Relaxed structures: Cc BiScO3(010) on Pm-3m BaSnO3(110)

1 cell of BiScO3(010) on 4 of BaSnO3(110), with [001] along [1-12]; the film is strained by +2.6% and −0.3% in the plane and −0.4% along its normal. The learned potential PET-MAD placed the film on the substrate, for up to three pairs of terminations. DFT then relaxed up to 6 Å on each side of the interface, with the rest of the substrate held and the rest of the film rigid, and the same atoms of each slab alone.

The interface (28 Ba, 28 Bi, 168 O, 28 Sc and 28 Sn atoms), relaxed in r2SCAN+rVV10:
280
Lattice="8.2465 5.8312 0 -8.2465 5.8312 0 0 0 53.76" pbc="T T F"
O -6.184 4.471 6.771
O -2.061 4.471 6.771
O 2.063 4.471 6.771
O 6.186 4.47 6.771
Ba -4.122 5.684 7.779
Ba 0.001 5.684 7.779
Ba 4.124 5.684 7.779
Ba 0.001 11.515 7.779
O 0.001 2.621 7.923
O -4.122 8.452 7.923
O 0.001 8.452 7.923
O 4.124 8.452 7.923
Sn -2.06 2.974 8.02
Sn 2.063 2.974 8.02
Sn -2.06 8.805 8.02
Sn 2.063 8.805 8.02
O -6.185 7.136 9.219
O -2.061 7.136 9.219
O 2.062 7.136 9.219
O 6.185 7.136 9.219
O -2.065 4.23 9.591
O 2.058 4.23 9.591
O -2.065 10.061 9.591
O 2.058 10.061 9.591
O -0.001 0.017 10.85
Ba -0.002 2.889 10.901
Sn -6.185 5.826 10.854
O -4.124 5.848 10.85
Sn -2.062 5.826 10.854
O -0.001 5.848 10.85
Sn 2.061 5.826 10.854
O 4.123 5.848 10.85
Sn 6.184 5.826 10.854
Ba -4.126 8.72 10.901
Ba -0.003 8.72 10.901
Ba 4.121 8.72 10.901
O -2.062 1.458 12.323
O 2.062 1.458 12.323
O -6.185 4.373 12.323
O -2.062 4.373 12.323
O 2.062 4.373 12.323
O 6.185 4.373 12.323
O -2.062 7.289 12.323
O 2.062 7.289 12.323
Ba 0 0 13.781
O -4.123 2.916 13.781
Sn -2.062 2.916 13.781
O 0 2.916 13.781
Sn 2.062 2.916 13.781
O 4.123 2.916 13.781
Ba -4.123 5.831 13.781
Ba 0 5.831 13.781
Ba 4.123 5.831 13.781
Sn -2.062 8.747 13.781
O 0 8.747 13.781
Sn 2.062 8.747 13.781
O -2.062 1.458 15.239
O 2.062 1.458 15.239
O -6.185 4.373 15.239
O -2.062 4.373 15.239
O 2.062 4.373 15.239
O 6.185 4.373 15.239
O -2.062 7.289 15.239
O 2.062 7.289 15.239
O 0 0 16.697
Ba -4.123 2.916 16.697
Ba 0 2.916 16.697
Ba 4.123 2.916 16.697
Sn -6.185 5.831 16.697
O -4.123 5.831 16.697
Sn -2.062 5.831 16.697
O 0 5.831 16.697
Sn 2.062 5.831 16.697
O 4.123 5.831 16.697
Sn 6.185 5.831 16.697
Ba 0 8.747 16.697
O -2.062 1.458 18.154
O 2.062 1.458 18.154
O -6.185 4.373 18.154
O -2.062 4.373 18.154
O 2.062 4.373 18.154
O 6.185 4.373 18.154
O -2.062 7.289 18.154
O 2.062 7.289 18.154
Ba 0 0 19.612
O -4.123 2.916 19.612
Sn -2.062 2.916 19.612
O 0 2.916 19.612
Sn 2.062 2.916 19.612
O 4.123 2.916 19.612
Ba -4.123 5.831 19.612
Ba 0 5.831 19.612
Ba 4.123 5.831 19.612
Sn -2.062 8.747 19.612
O 0 8.747 19.612
Sn 2.062 8.747 19.612
O -2.062 1.458 21.07
O 2.062 1.458 21.07
O -6.185 4.373 21.07
O -2.062 4.373 21.07
O 2.062 4.373 21.07
O 6.185 4.373 21.07
O -2.062 7.289 21.07
O 2.062 7.289 21.07
O 0.004 0.03 22.51
Ba 0 2.908 22.51
Ba 4.132 2.921 22.525
Sn -6.187 5.826 22.532
O -4.122 5.807 22.538
Sn -2.058 5.835 22.525
Sn 2.061 5.836 22.53
O 4.124 5.804 22.53
Sn 6.186 5.831 22.523
O -0.002 5.852 22.527
Ba 0.018 8.743 22.525
Ba 4.1 8.736 22.518
O 2.077 7.314 23.935
O -2.036 10.185 23.947
O -2.048 1.459 23.977
O -1.974 4.37 23.962
O 2.01 4.381 24.006
O -2.125 7.25 24.031
O -6.146 7.277 24.023
O 2.015 10.196 23.972
O -4.122 2.97 25.346
Sn -2.085 2.951 25.402
Ba -4.143 5.732 25.419
O -0.026 8.637 25.375
Sn -2.029 8.752 25.437
Ba -0.028 11.596 25.427
Sn 2.058 2.919 25.453
O 4.137 3.035 25.51
Ba 0.046 5.85 25.456
Ba 4.13 5.886 25.465
Sn 2.049 8.732 25.477
O 0.038 2.795 25.58
O 6.1 4.401 26.831
O 2.077 7.179 26.754
O 1.96 10.233 26.837
O -2.004 1.575 26.879
O -1.893 4.39 26.88
O 2.198 4.294 26.96
O -5.723 7.351 26.976
O -2.448 7.365 26.983
Bi -4.126 8.593 27.875
O 0.031 0.45 28.157
Bi -0.48 2.554 28.155
Sc 2.098 5.816 28.326
Sc -6.224 5.75 28.35
Sc 6.212 5.68 28.399
Sc -2.088 5.774 28.374
O 4.166 6.064 28.453
O -0.032 6.247 28.648
Bi 4.106 8.342 28.644
O -4.136 5.348 28.666
Bi 0.237 8.716 28.778
O -2.031 1.767 29.499
O 2.175 7.629 29.459
O -1.631 10.089 29.709
O 1.508 10.213 29.784
O -5.695 7.255 29.884
O -2.671 7.269 29.863
O -1.612 4.52 29.971
O 1.765 4.589 30.013
Bi -4.157 6.005 30.75
O -4.119 3.092 30.796
Bi 0.053 5.681 30.833
O -0.01 8.152 30.884
Sc 2.078 2.94 31.244
Sc -2.03 8.76 31.216
Sc -2.061 2.925 31.258
Sc 2.09 8.756 31.273
O 0.039 2.469 31.575
O 4.149 3.471 31.619
Bi 4.111 5.909 31.612
Bi 0.016 11.513 31.581
O 2.425 7.088 32.45
O 5.749 7.103 32.431
O -1.472 10.264 32.54
O 1.687 10.341 32.498
O -5.614 7.39 32.824
O -1.663 4.214 32.861
O 1.585 4.241 32.865
O -2.405 7.464 32.888
O 0.03 0.521 33.725
Bi -0.005 3.03 33.744
O 4.154 5.323 33.722
Bi -4.086 8.644 33.733
Sc -6.154 5.831 34.095
Sc -2.037 5.833 34.123
Sc 2.092 5.831 34.11
Sc 6.207 5.835 34.081
O -4.092 5.322 34.482
O 0.032 6.349 34.481
Bi 4.158 8.645 34.473
Bi -0.012 8.863 34.458
O 5.842 7.467 35.315
O -1.666 10.048 35.346
O 1.583 10.068 35.334
O 2.638 7.384 35.387
O -1.49 4.474 35.709
O -5.786 7.13 35.746
O 1.719 4.548 35.773
O -2.538 7.156 35.75
O -4.093 3.437 36.61
Bi 0.037 5.728 36.618
Bi -4.129 5.945 36.629
O 0.03 8.239 36.607
Sc -2.031 2.915 36.98
Sc 2.086 2.917 37.008
Sc -2.031 8.747 36.995
Sc 2.083 8.75 36.966
Bi 4.111 5.947 37.343
O 0.031 2.406 37.367
O 4.155 3.434 37.366
Bi 0.035 11.56 37.358
O 2.458 7.132 38.23
O 5.706 7.152 38.219
O 1.719 10.383 38.2
O -1.485 10.3 38.272
O -1.663 4.214 38.631
O 1.585 4.241 38.636
O -5.614 7.39 38.594
O -2.405 7.464 38.658
O 0.03 0.521 39.495
Bi -0.005 3.03 39.514
O 4.154 5.323 39.492
Bi -4.086 8.644 39.503
Sc -6.154 5.831 39.865
Sc -2.037 5.833 39.893
Sc 2.092 5.831 39.88
Sc 6.207 5.835 39.851
Bi 4.158 8.645 40.243
Bi -0.012 8.863 40.228
O -4.092 5.322 40.252
O 0.032 6.349 40.251
O 5.842 7.467 41.085
O -1.666 10.048 41.115
O 1.583 10.068 41.104
O 2.638 7.384 41.157
O -1.49 4.474 41.479
O 1.719 4.548 41.543
O -5.786 7.13 41.516
O -2.538 7.156 41.52
Bi 0.034 5.714 42.34
O 0.057 8.183 42.333
O -4.075 3.38 42.364
Bi -4.164 5.94 42.43
Sc -2.03 2.901 42.732
Sc 2.09 8.78 42.707
Sc 2.106 2.894 42.82
Sc -1.952 8.698 42.789
O 4.256 3.553 43.128
Bi 4.17 5.947 43.099
O 0.082 2.738 43.203
Bi -8.235 5.834 43.242
O -6.326 4.67 43.816
O 6.048 6.879 43.756
O 2.447 7.226 44.071
O -1.099 10.066 44.207
O -5.454 7.373 44.278
O -1.979 4.109 44.399
O -2.373 7.505 44.438
O 1.962 4.016 44.788
Bi 4.075 3.046 45.244
O 4.254 5.418 45.185
O 0.152 0.655 45.279
Bi -0.127 3.258 45.355
Sc -2.198 5.799 45.436
Sc -5.974 5.691 45.516
Sc 1.892 5.959 45.584
O -0.126 5.551 45.843
Sc 6.238 6.043 45.777
O -4.036 5.57 46.091
Bi 3.803 8.518 46.142
Bi -0.252 9.081 46.109
O -2.564 1.903 46.62
O 1.503 10.055 46.604
O -1.643 10.301 46.934
O 2.589 7.082 46.992

The strained slab of Cc BiScO3(010) alone (28 Bi, 84 O and 28 Sc atoms), relaxed in r2SCAN+rVV10:
140
Lattice="8.2465 5.8312 0 -8.2465 5.8312 0 0 0 33.6" pbc="T T F"
O -5.638 7.137 6.8
O -1.615 4.499 6.86
O 1.529 4.262 7.185
O -2.575 7.768 7.205
Bi 3.801 2.723 7.693
Bi -0.222 3.294 7.699
O 4.24 5.576 7.723
Sc -2.001 6.071 8.018
O -0.087 11.421 7.968
Sc -6.306 5.984 8.197
Sc 2.288 5.732 8.274
Sc 6.089 5.821 8.349
Bi -0.094 9.107 8.448
Bi -4.142 3.047 8.538
O 0.169 6.518 8.514
O -3.977 5.43 8.596
O 1.979 9.873 9.007
O -2.344 1.718 9.312
O -1.934 9.986 9.422
O 2.811 7.4 9.497
O -1.07 4.272 9.589
O -5.748 7.261 9.7
O 1.924 4.704 9.979
O -2.191 6.901 10.034
Bi 0.04 5.865 10.545
O -3.956 3.57 10.643
O 0.106 8.593 10.584
Bi -4.058 5.956 10.686
Sc -1.921 2.89 10.991
Sc 2.136 8.768 10.958
Sc 2.112 2.97 11.082
Sc -2.013 8.746 11.069
O 0.088 2.361 11.445
O 4.189 3.404 11.424
Bi 4.09 5.956 11.372
Bi 0.03 11.558 11.459
O -6.448 4.613 12.175
O 5.773 7.138 12.212
O 2.49 7.198 12.276
O -1.457 10.279 12.367
O -5.601 7.401 12.639
O -1.651 4.225 12.676
O 1.597 4.252 12.681
O -2.393 7.475 12.704
O 0.042 0.532 13.54
O 4.166 5.334 13.537
Bi -4.074 8.655 13.549
Bi 0.007 3.041 13.559
Sc -6.142 5.842 13.91
Sc -2.025 5.844 13.938
Sc 2.104 5.843 13.925
Sc 6.219 5.846 13.896
O -4.08 5.333 14.297
O 0.044 6.361 14.296
Bi 4.17 8.656 14.288
Bi 0 8.874 14.273
O 5.854 7.479 15.13
O 1.595 10.079 15.149
O 2.651 7.396 15.203
O -1.653 10.059 15.161
O -1.478 4.485 15.524
O 1.731 4.559 15.588
O -5.774 7.141 15.561
O -2.526 7.168 15.566
O -4.081 3.448 16.425
Bi 0.05 5.74 16.434
Bi -4.116 5.957 16.445
O 0.043 8.25 16.422
Sc -2.019 2.927 16.795
Sc 2.099 2.929 16.823
Sc -2.019 8.758 16.81
Sc 2.095 8.761 16.781
O 0.044 2.417 17.182
O 4.168 3.445 17.181
Bi 4.124 5.958 17.158
Bi 0.047 11.572 17.173
O 2.47 7.144 18.046
O 5.718 7.164 18.034
O 1.731 10.394 18.015
O -1.473 10.311 18.088
O -1.651 4.225 18.446
O -5.601 7.401 18.409
O 1.597 4.252 18.451
O -2.393 7.475 18.473
O 0.042 0.532 19.31
Bi 0.007 3.041 19.329
O 4.166 5.334 19.307
Bi -4.074 8.655 19.319
Sc -6.142 5.842 19.68
Sc -2.025 5.844 19.708
Sc 2.104 5.843 19.695
Sc 6.219 5.846 19.666
Bi 0 8.874 20.043
O -4.08 5.333 20.067
O 0.044 6.361 20.066
Bi 4.17 8.656 20.058
O 5.854 7.479 20.9
O -1.653 10.059 20.931
O 1.595 10.079 20.919
O 2.651 7.396 20.972
O -1.478 4.485 21.294
O -5.774 7.141 21.331
O -2.526 7.168 21.336
O 1.731 4.559 21.358
O 0.07 8.194 22.148
O -4.063 3.392 22.18
Bi 0.046 5.725 22.156
Bi -4.152 5.951 22.245
Sc -2.018 2.912 22.547
Sc 2.103 8.791 22.522
Sc 2.118 2.905 22.635
Sc -1.939 8.709 22.604
O 4.268 3.564 22.943
Bi 4.182 5.959 22.914
O 0.094 2.749 23.018
Bi -8.223 5.846 23.058
O -6.314 4.681 23.631
O 6.06 6.89 23.571
O 2.46 7.237 23.886
O -1.087 10.078 24.022
O -5.442 7.385 24.093
O -1.967 4.12 24.214
O -2.361 7.516 24.254
O 1.974 4.028 24.604
O 4.266 5.43 25
O 0.165 0.667 25.094
Bi 4.087 3.058 25.059
Bi -0.115 3.269 25.17
Sc -5.961 5.702 25.331
Sc -2.185 5.81 25.251
Sc 1.904 5.97 25.399
Sc 6.25 6.054 25.592
O -0.113 5.562 25.658
O -4.024 5.581 25.907
Bi -0.24 9.092 25.925
Bi 3.815 8.529 25.957
O -2.551 1.914 26.435
O 1.516 10.066 26.419
O -1.63 10.312 26.75
O 2.602 7.093 26.807
